Relaxed structures from a DFT study of antisite disorder in Ti5Si3 (P63/mcm); long-range order parameter 0.76, where 1 is ordered and 0 random

They can include metastable forms, forms that only their symmetry keeps from distorting, and reference structures, such as a clean host or a free molecule. Many lattices were held, and may come from another functional. Learned potentials proposed many of the starting structures, and made any amorphous part.

A periodic cell (72 Si and 120 Ti atoms), relaxed in PBEsol with the lattice free:
192
Lattice="11.1579 -6.389 0.1259 7.5061 12.8949 0.1164 0.191 0.0295 15.1921" pbc="T T T"
Ti 3.624 2.249 0.13
Ti 11.247 2.157 0.151
Ti 10.908 -2.306 0.266
Si 5.983 -2.326 0.999
Ti 13.112 0.132 1.15
Si 9.722 3.868 1.228
Si 9.761 9.044 1.214
Ti 5.532 0.156 1.324
Si 17.302 6.208 1.328
Ti 9.365 6.437 1.3
Ti 4.76 8.035 1.329
Si 2.883 0.122 1.423
Ti 8.326 1.605 1.369
Si 5.937 2.65 1.411
Si 13.569 2.695 1.428
Ti 12.056 4.843 1.392
Si 6.694 6.391 1.372
Ti 8.503 11.291 1.392
Si 9.325 -4.018 1.479
Si 13.214 -2.431 1.488
Si 10.444 -0.024 1.52
Ti 4.509 4.961 1.514
Ti 12.023 8.11 1.517
Si 6.139 10.214 1.465
Ti 11.893 -4.899 1.588
Si 13.907 6.44 1.643
Ti 8.283 -1.444 1.765
Ti 3.776 -2.053 2.578
Ti 11.318 2.152 2.607
Ti 7.574 4.261 2.605
Ti 7.672 8.547 2.637
Ti 14.401 8.779 2.626
Ti 3.65 2.344 2.652
Ti 15.173 4.598 2.671
Ti 10.842 -2.441 2.791
Ti 14.229 1.173 3.647
Si 10.254 7.562 3.62
Ti 12.386 -0.583 3.672
Ti 6.358 -1.621 3.806
Si 4.526 0.195 3.754
Si 9.097 2.477 3.816
Ti 10.417 4.764 3.815
Ti 6.697 1.507 3.891
Si 5.486 3.796 3.899
Ti 13.009 3.76 3.876
Ti 17.859 5.293 3.861
Ti 5.705 6.421 3.895
Si 15.756 6.92 3.867
Si 8.982 10.555 3.869
Ti 9.315 -0.094 4.049
Ti 1.859 0.213 3.961
Si 8.291 6.318 3.99
Ti 16.477 2.726 4.116
Ti 12.85 6.494 4.1
Si 12.188 9.004 4.137
Si 10.741 -4.883 4.184
Ti 8.766 -3.208 4.157
Si 12.748 -3.468 4.289
Si 3.501 4.911 4.3
Si 3.667 -1.696 5.065
Ti 11.465 1.971 5.118
Ti 7.855 8.662 5.096
Ti 3.805 2.246 5.186
Ti 7.713 4.135 5.174
Ti 15.151 4.749 5.187
Si 14.272 8.544 5.195
Ti 10.978 -1.881 5.398
Ti 13.656 0.178 6.214
Si 13.811 2.682 6.163
Si 6.268 10.485 6.178
Ti 5.586 0.091 6.324
Si 10.007 3.954 6.339
Ti 9.813 6.534 6.28
Si 10.009 9.12 6.264
Si 5.963 -2.399 6.356
Si 8.074 1.471 6.389
Si 6.006 2.621 6.403
Ti 7.085 6.478 6.363
Ti 16.928 6.674 6.42
Ti 8.665 11.318 6.445
Si 2.947 0.213 6.509
Ti 12.361 4.851 6.467
Ti 12.091 -4.658 6.628
Si 9.614 -3.687 6.574
Ti 13.368 -2.249 6.628
Ti 8.259 -1.277 6.582
Si 10.251 0.308 6.562
Ti 4.919 4.96 6.564
Ti 5.008 8.063 6.565
Si 14.248 6.523 6.658
Ti 12.213 8.04 6.71
Ti 7.404 -4.151 7.554
Ti 3.744 -2.059 7.564
Ti 7.752 8.76 7.648
Ti 3.834 2.327 7.713
Ti 11.484 2.305 7.668
Ti 7.753 4.109 7.682
Ti 15.171 4.335 7.72
Si 11.083 -2.381 7.873
Ti 12.084 -0.11 8.436
Si 8.437 6.414 8.698
Si 4.589 0.09 8.831
Ti 14.226 1.681 8.831
Ti 6.509 -1.578 8.871
Ti 6.733 1.563 8.893
Ti 10.481 4.81 8.931
Ti 17.854 4.993 8.944
Si 15.833 6.583 8.892
Ti 10.324 -4.722 8.991
Si 8.87 -2.49 8.975
Ti 1.912 0.12 8.964
Si 5.445 3.934 9.023
Si 12.894 3.976 9.042
Ti 3.147 5.027 9.034
Ti 5.847 6.497 8.982
Si 10.51 7.739 8.982
Si 5.472 9.032 9.001
Si 9.068 10.523 9.019
Si 12.776 -3.715 9.069
Ti 9.34 0.06 9.127
Ti 13.135 6.52 9.112
Si 12.719 9.067 9.116
Si 9.154 2.57 9.206
Ti 3.806 -1.995 10.191
Ti 11.451 2.062 10.178
Ti 3.877 2.218 10.223
Ti 7.688 4.41 10.214
Ti 15.145 4.458 10.24
Ti 7.777 8.584 10.185
Ti 11.179 -1.901 10.299
Ti 15.019 8.616 10.305
Ti 5.621 0.038 11.33
Si 13.745 2.594 11.308
Ti 9.59 6.503 11.348
Ti 8.459 -1.642 11.443
Si 6.203 2.553 11.401
Ti 17.001 6.516 11.399
Si 6.224 10.369 11.376
Ti 12.202 -4.68 11.546
Si 9.812 -3.864 11.49
Si 6.06 -2.516 11.545
Si 2.998 0.115 11.517
Ti 13.186 0.123 11.469
Si 9.936 3.912 11.496
Ti 4.827 4.9 11.523
Si 6.894 6.48 11.535
Ti 4.918 8.051 11.45
Ti 8.578 11.34 11.513
Si 13.51 -2.381 11.577
Ti 12.346 4.886 11.564
Ti 12.268 8.071 11.593
Si 9.93 9.068 11.606
Si 14.315 6.493 11.658
Si 10.36 0.204 11.795
Si 7.898 0.691 12.207
Ti 7.652 -4.239 12.748
Ti 3.849 -2.032 12.705
Ti 3.851 2.317 12.734
Ti 11.681 2.354 12.725
Ti 7.623 4.322 12.747
Ti 7.659 8.654 12.727
Ti 15.083 4.251 12.789
Ti 11.124 -2.174 12.883
Si 15.915 6.397 13.724
Ti 6.648 -1.143 13.828
Ti 9.248 2.407 13.757
Si 8.486 6.476 13.918
Ti 1.951 0.033 14.021
Ti 11.862 0.045 14.018
Si 4.553 0.194 13.964
Ti 14.198 1.635 13.991
Ti 10.508 4.91 13.951
Ti 5.812 6.514 14.031
Ti 10.553 8.034 14.024
Si 5.429 9.015 14.009
Ti 6.778 11.284 14
Ti 10.343 -4.86 14.122
Ti 14.069 -1.487 14.12
Ti 6.602 1.764 14.112
Si 5.318 4.04 14.112
Si 9.15 10.355 14.062
Si 12.708 -3.841 14.162
Si 12.932 3.997 14.203
Ti 13.188 6.503 14.156
Ti 13.03 9.212 14.168
Ti 9.188 -0.151 14.373
Ti 8.552 -2.72 14.599
Ti 3.857 -1.957 15.227
Ti 7.678 4.322 15.242
Si 15.013 7.992 15.321
Ti 7.694 8.563 15.287
Ti 15.237 4.555 15.378

A periodic cell (72 Si and 120 Ti atoms), relaxed in PBEsol with the lattice free:
192
Lattice="-11.0972 6.5098 -0.0723 -0.0795 0.0343 -15.1921 -7.3982 -12.9614 -5.0736" pbc="T T T"
Ti -6.5 -11.139 -19.153
Si -12.564 -9.03 -19.162
Si -8.903 -10.344 -19.142
Ti -10.224 -8.084 -18.962
Ti -12.894 -6.458 -19.007
Ti -15.707 -6.595 -18.864
Ti -11.132 -10.708 -17.79
Si -14.512 -8.676 -17.768
Ti -7.49 -8.631 -17.781
Ti -11.113 -2.157 -17.773
Ti -14.887 -4.273 -17.748
Ti -7.494 -4.248 -17.709
Ti -8.31 -11.324 -16.652
Si -6.65 -6.465 -16.643
Si -14.093 -6.398 -16.561
Ti -8.4 -1.513 -16.606
Si -10.444 0.014 -16.572
Si -13.371 2.534 -16.567
Ti -12.099 -8.057 -16.541
Ti -9.339 -6.432 -16.503
Ti -12.042 -4.862 -16.454
Ti -4.69 -4.8 -16.505
Si -13.36 -2.584 -16.477
Si -5.983 -2.468 -16.53
Ti -15.726 -1.513 -16.517
Si -5.982 -10.295 -16.437
Si -9.684 -8.973 -16.366
Si -9.698 -3.895 -16.427
Ti -13.067 -0.016 -16.436
Ti -16.846 -6.298 -16.225
Si -7.293 -4.332 -15.272
Ti -11.04 2.178 -15.277
Ti -11.22 -10.707 -15.236
Ti -7.39 -8.482 -15.233
Ti -14.833 -4.306 -15.174
Ti -11.075 -2.122 -15.239
Ti -3.716 -2.116 -15.228
Ti -7.592 4.22 -15.125
Ti -1.945 0.098 -14.205
Si -12.716 -8.899 -14.054
Ti -5.793 -6.354 -14.104
Si -8.835 -2.605 -14.12
Ti -9.203 -0.07 -14.065
Ti -9.02 -10.34 -13.993
Ti -10.386 -7.876 -13.988
Ti -13.045 -6.325 -13.965
Si -16.155 -2.426 -14.015
Ti -6.506 -1.602 -13.965
Si -12.023 -0.04 -13.994
Ti -13.783 1.941 -14.05
Si -12.256 4.139 -13.991
Ti -6.534 -11.293 -13.876
Si -15.612 -6.446 -13.943
Si -8.367 -6.405 -13.945
Ti -10.399 -4.763 -13.862
Si -5.142 -3.865 -13.947
Ti -6.502 1.6 -13.919
Si -4.517 -0.002 -13.8
Si -8.885 2.391 -13.849
Ti -13.292 -2.574 -13.652
Si -14.541 -0.337 -13.478
Si -10.852 6.138 -13.195
Ti -7.446 -8.574 -12.756
Ti -7.483 -4.284 -12.81
Si -10.866 -2.104 -12.77
Ti -3.619 -2.192 -12.696
Ti -11.152 2.021 -12.739
Ti -14.996 -4.349 -12.485
Ti -9.633 4.137 -12.145
Si -16.943 -6.258 -11.728
Si -9.71 -9.002 -11.615
Ti -4.601 -4.967 -11.553
Ti -8.351 -1.655 -11.567
Ti -4.721 -7.954 -11.518
Si -14.029 -6.54 -11.539
Ti -9.375 -6.447 -11.473
Si -6.713 -6.422 -11.521
Ti -12.14 -4.859 -11.476
Si -5.947 -2.599 -11.495
Ti -8.35 -11.323 -11.423
Si -6.069 -10.257 -11.353
Ti -12.073 -8.081 -11.45
Ti -12.984 -0.035 -11.417
Si -10.328 0.017 -11.395
Ti -5.762 -0.026 -11.392
Ti -3.001 0.075 -11.442
Ti -8.346 1.543 -11.443
Si -13.346 2.51 -11.42
Si -5.997 2.533 -11.367
Si -9.682 -3.937 -11.28
Ti -12.091 4.861 -11.285
Si -13.666 -2.659 -11.04
Ti -11.273 -2.13 -10.318
Ti -7.579 4.38 -10.259
Ti -11.142 -10.75 -10.192
Ti -7.482 -8.581 -10.207
Ti -7.403 -4.354 -10.212
Ti -3.701 -2.181 -10.167
Ti -11.019 2.276 -10.22
Si -14.741 -8.541 -10.14
Si -14.718 -4.842 -10.028
Ti -16.066 -2.792 -9.238
Ti -17.614 -5.051 -9.088
Si -12.638 -3.863 -9.086
Ti -10.177 -8.158 -8.979
Ti -5.547 -6.558 -8.966
Si -5.175 -4.013 -8.962
Ti -9.005 -2.64 -8.959
Ti -9.118 0.009 -8.965
Ti -1.709 -0.02 -8.968
Si -8.815 2.545 -8.979
Si -8.84 -10.424 -8.911
Si -12.55 -9.016 -8.938
Ti -12.945 -6.476 -8.897
Si -8.25 -6.478 -8.904
Ti -10.354 -5.031 -8.851
Ti -6.529 -1.626 -8.945
Si -11.823 0.043 -8.909
Si -4.427 0.014 -8.924
Ti -13.845 1.66 -8.882
Ti -6.488 1.661 -8.852
Ti -10.118 4.854 -8.829
Ti -13.891 -1.418 -8.728
Si -12.506 3.951 -8.731
Si -15.528 -6.538 -8.525
Ti -7.385 -8.611 -7.687
Ti -7.466 -4.308 -7.653
Ti -11.229 -2.24 -7.664
Ti -3.79 -2.23 -7.689
Ti -3.942 2.286 -7.669
Ti -11.151 -10.739 -7.626
Ti -14.627 -4.343 -7.59
Ti -10.963 2.172 -7.597
Ti -7.469 4.288 -7.563
Si -17.004 -3.894 -6.662
Si -10.322 -0.123 -6.525
Ti -2.975 0.034 -6.506
Ti -8.324 -11.319 -6.44
Si -9.638 -9.013 -6.355
Ti -12.05 -8.1 -6.425
Ti -4.663 -8.083 -6.371
Si -6.618 -6.456 -6.422
Ti -4.543 -4.886 -6.388
Si -5.959 -2.581 -6.373
Ti -8.26 -1.549 -6.445
Ti -8.376 1.517 -6.419
Ti -13.156 2.825 -6.364
Ti -11.745 5.272 -6.362
Ti -16.837 -6.458 -6.283
Ti -9.397 -6.475 -6.344
Ti -9.704 -3.868 -6.336
Si -13.419 -2.452 -6.3
Ti -5.686 0.003 -6.338
Ti -13.006 0.059 -6.34
Si -6.05 2.548 -6.254
Si -14.174 -6.592 -6.182
Si -12.011 -5.136 -6.237
Si -9.628 3.875 -6.143
Ti -7.35 -8.6 -5.139
Ti -7.368 -4.358 -5.095
Ti -14.788 -4.314 -5.069
Ti -11.173 -2.112 -5.066
Ti -3.739 -2.118 -5.065
Si -11.101 1.794 -5.147
Si -8.859 -2.581 -3.997
Si -8.901 2.599 -3.955
Si -12.475 3.928 -4.006
Ti -5.524 -6.46 -3.871
Ti -6.484 -1.623 -3.862
Ti -9.276 0.01 -3.889
Ti -1.716 -0.009 -3.858
Ti -13.886 1.586 -3.856
Si -8.191 -6.477 -3.817
Si -5.152 -3.948 -3.834
Si -16.208 -2.456 -3.846
Ti -13.846 -1.633 -3.814
Ti -4.453 0.01 -3.775
Ti -10.11 4.918 -3.773
Ti -10.201 -4.894 -3.748
Si -12.574 -3.924 -3.698
Si -11.921 -0.062 -3.722
Ti -6.58 1.564 -3.743
Ti -11.075 2.149 -2.673
Ti -3.62 -2.254 -2.55
Ti -7.364 4.24 -2.601
Si -2.935 -0.002 -1.476
Ti -12.034 4.82 -1.451
Si -9.665 3.943 -1.383
Si -8.296 1.39 -1.33
Ti -5.639 0.02 -1.169
Si -5.991 2.554 -1.19
Ti -3.685 2.092 -0.05

A periodic cell (72 Si and 120 Ti atoms), relaxed in PBEsol with the lattice free:
192
Lattice="11.0424 -6.2482 5.0689 7.6524 12.9473 -0.0655 -0.0726 -0.0365 15.3177" pbc="T T T"
Si 6.021 6.95 0.74
Ti 8.619 11.265 1.144
Si 2.996 -0.072 1.193
Si 4.337 4.749 1.236
Si 6.242 10.277 1.223
Ti 0.919 1.421 1.274
Ti 6.216 3.029 1.586
Ti 7.659 8.279 2.272
Ti 11.34 10.761 2.397
Si 7.85 4.818 2.546
Ti 3.806 2.046 2.57
Ti 5.598 6.281 3.228
Ti 10.3 8.286 3.528
Ti 10.302 4.929 3.643
Ti 13.304 6.565 3.613
Ti 8.93 2.624 3.698
Si 12.787 9.058 3.686
Ti 6.659 11.264 3.73
Si 8.889 -2.516 3.785
Ti 6.49 -1.637 3.829
Ti 1.796 -0.122 3.778
Ti 9.123 0.005 3.811
Ti 1.536 2.56 3.838
Si 12.739 4.089 3.785
Si 4.479 -0.097 3.853
Ti 6.552 1.408 3.877
Ti 2.923 4.954 3.854
Si 5.192 3.756 3.958
Si 5.375 8.941 3.977
Si 8.26 6.617 4.092
Ti 7.434 4.325 4.945
Ti 7.778 8.95 4.863
Ti 11.315 2.337 5.034
Si 11.277 6.656 4.961
Ti 15.03 8.735 5.019
Ti 11.288 10.751 5.043
Ti 11.098 -2.012 5.116
Ti 3.699 2.029 5.139
Ti 14.939 4.39 5.12
Ti 8.534 11.237 6.146
Si 9.685 3.956 6.157
Ti 6.677 6.602 6.169
Ti 10.43 0.198 6.32
Si 5.953 2.593 6.32
Ti 4.637 4.9 6.345
Si 14.223 6.598 6.252
Ti 12.325 8.302 6.349
Si 9.592 -3.845 6.39
Si 5.964 -2.426 6.36
Ti 8.313 -1.469 6.373
Ti 5.599 0.054 6.391
Ti 13.277 0.145 6.401
Ti 1.036 1.631 6.385
Ti 8.31 1.664 6.405
Si 13.341 2.753 6.438
Ti 12.138 4.977 6.434
Ti 9.318 6.509 6.434
Ti 16.884 6.561 6.405
Si 13.215 -2.529 6.528
Si 2.939 -0.102 6.475
Si 9.876 9.078 6.5
Si 15.483 2.054 6.848
Ti 7.535 8.731 7.533
Ti 11.121 2.364 7.649
Ti 7.432 4.391 7.558
Ti 14.957 4.49 7.647
Ti 14.922 8.749 7.628
Ti 11.01 -2.023 7.664
Ti 3.709 2.164 7.656
Ti 11.5 10.723 7.716
Si 7.67 12.832 7.663
Ti 13.043 6.594 8.669
Ti 10.374 7.719 8.744
Si 11.875 0.193 8.776
Ti 5.395 6.504 8.784
Ti 10.16 -4.835 8.919
Si 4.614 0.101 8.862
Si 8.86 2.607 8.911
Si 5.185 3.937 8.892
Si 12.616 4.07 8.905
Ti 2.795 4.777 8.902
Ti 10.184 4.887 8.869
Ti 8.077 6.594 8.899
Si 15.703 6.644 8.933
Si 8.81 -2.457 8.957
Ti 6.417 -1.651 9.016
Ti 9.192 0.092 8.971
Ti 6.534 1.658 8.958
Ti 13.94 1.793 8.98
Si 1.493 2.501 8.993
Ti 9.174 10.307 8.961
Ti 2.007 0.009 9.112
Ti 14.828 4.488 10.14
Ti 11.06 -1.895 10.184
Si 3.834 -1.769 10.204
Ti 3.778 2.162 10.237
Ti 11.123 2.309 10.199
Ti 7.424 4.332 10.165
Ti 7.165 8.919 10.167
Ti 7.395 -4.127 10.331
Ti 12.148 8.658 10.401
Si 13.938 6.732 11.097
Si 6.776 6.538 11.222
Si 13.327 -2.339 11.311
Ti 15.597 1.768 11.342
Ti 9.402 6.566 11.299
Si 9.68 9.14 11.282
Si 9.735 -3.738 11.371
Ti 12.949 0.221 11.449
Si 17.041 4.159 11.419
Ti 4.689 4.93 11.429
Ti 8.345 -1.38 11.498
Ti 5.64 0.121 11.498
Si 10.327 0.188 11.515
Ti 8.37 1.786 11.512
Si 5.988 2.622 11.502
Si 13.311 2.801 11.486
Si 2.36 3.928 11.517
Si 9.682 4.078 11.487
Ti 11.999 5.165 11.457
Ti 16.536 6.74 11.509
Ti 8.444 11.594 11.482
Si 5.985 -2.426 11.558
Si 2.956 0.113 11.631
Ti 0.979 1.676 11.56
Ti 7.4 8.797 12.645
Ti 11.36 10.772 12.589
Ti 11.13 -1.985 12.749
Ti 7.382 4.423 12.735
Ti 14.694 4.749 12.668
Si 7.839 -3.811 12.819
Ti 11.089 2.333 12.759
Ti 3.797 2.237 12.853
Ti 13.157 8.382 13.001
Si 16.251 2.848 13.56
Ti 5.634 6.538 13.588
Si 8.303 6.595 13.598
Ti 10.459 8.055 13.745
Si 9.12 10.379 13.874
Ti 6.473 -1.607 14.022
Ti 1.892 -0.06 14.047
Si 4.525 -0.007 14.042
Si 11.923 0.17 13.979
Ti 13.945 1.731 13.974
Si 12.611 3.967 13.986
Ti 9.29 0.236 14.061
Ti 6.517 1.645 14.07
Si 1.481 2.435 14.138
Si 8.825 2.764 14.117
Ti 10.23 4.986 14.076
Ti 17.498 5.051 14.089
Si 15.477 6.679 14.052
Ti 6.684 11.175 14.126
Ti 10.109 -4.631 14.181
Si 8.942 -2.233 14.167
Si 5.277 3.992 14.205
Ti 2.792 4.753 14.155
Si 12.762 6.299 14.348
Si 5.364 8.95 14.28
Ti 7.731 8.525 15.096
Ti 11.473 10.663 15.108
Ti 14.965 4.302 15.242
Ti 7.382 -4.14 15.28
Ti 11.171 -1.945 15.322
Ti 11.135 2.282 15.256
Ti 3.789 2.157 15.384
Ti 7.499 4.938 15.387
Si 9.894 9.028 16.326
Si 15.608 1.618 16.428
Si 9.712 6.598 16.387
Ti 12.277 8.08 16.423
Ti 13.072 0.187 16.495
Ti 8.292 1.545 16.493
Si 13.388 2.736 16.488
Si 9.658 3.953 16.533
Ti 12.081 5.018 16.546
Si 14.29 6.478 16.501
Si 9.614 -3.59 16.596
Si 5.928 -2.51 16.633
Ti 8.262 -1.424 16.603
Ti 5.619 0.086 16.625
Si 17.084 4.558 16.638
Si 17.285 7.011 16.558
Si 10.4 0.136 16.715
Ti 11.223 2.375 17.76
Ti 15.058 8.603 17.776
Ti 11.13 -2.037 17.886
Ti 14.928 4.3 17.877
Ti 10.157 -4.834 19.118
Ti 11.856 0.179 19.101
Ti 14.07 1.669 19.09
Si 15.757 6.498 19.199
